Relaxed crystal structures

CsLuO2 (Ima2), relaxed in r2SCAN:
{"group": "Ima2", "cell": {"a": 6.487, "b": 8.966, "c": 6.247}, "sites": [["Lu", "4b", 0.25, 0.8715, 0], ["Cs", "4b", 0.25, 0.3753, 0.0201], ["O", "4a", 0, 0, 0.9081], ["O", "4b", 0.25, 0.8282, 0.3291]]}

CsLuO2 (C2/c), relaxed in r2SCAN:
{"group": "C2/c", "cell": {"a": 8.521, "b": 9.628, "c": 6.043, "beta": 124.72}, "sites": [["Cs", "4e", 0, 0.364, 0.25], ["Lu", "4e", 0, 0.9658, 0.25], ["O", "8f", 0.1538, 0.0945, 0.1646]]}

RbLuO2 (I-42d), relaxed in r2SCAN:
{"group": "I-42d", "cell": {"a": 6.112, "c": 8.939}, "sites": [["Lu", "4a", 0, 0, 0], ["Rb", "4b", 0, 0, 0.5], ["O", "8d", 0.1421, 0.25, 0.125]]}

CsLuO2 (R3), relaxed in r2SCAN:
{"group": "R3", "cell": {"a": 10.527, "c": 9.563}, "sites": [["Lu", "9b", 0.2117, 0.0098, 0], ["Cs", "9b", 0.811, 0.0628, 0.604], ["O", "9b", 0.8089, -0.01, 0.0195], ["O", "9b", 0.3199, -0.0364, 0.4759]]}

CsLuO2 (R32), relaxed in r2SCAN:
{"group": "R32", "cell": {"a": 6.254, "c": 16.178}, "sites": [["Lu", "6c", 0, 0, 0.1274], ["Cs", "6c", 0, 0, 0.3785], ["O", "3a", 0, 0, 0], ["O", "9e", 0.3682, 0, 0.5]]}
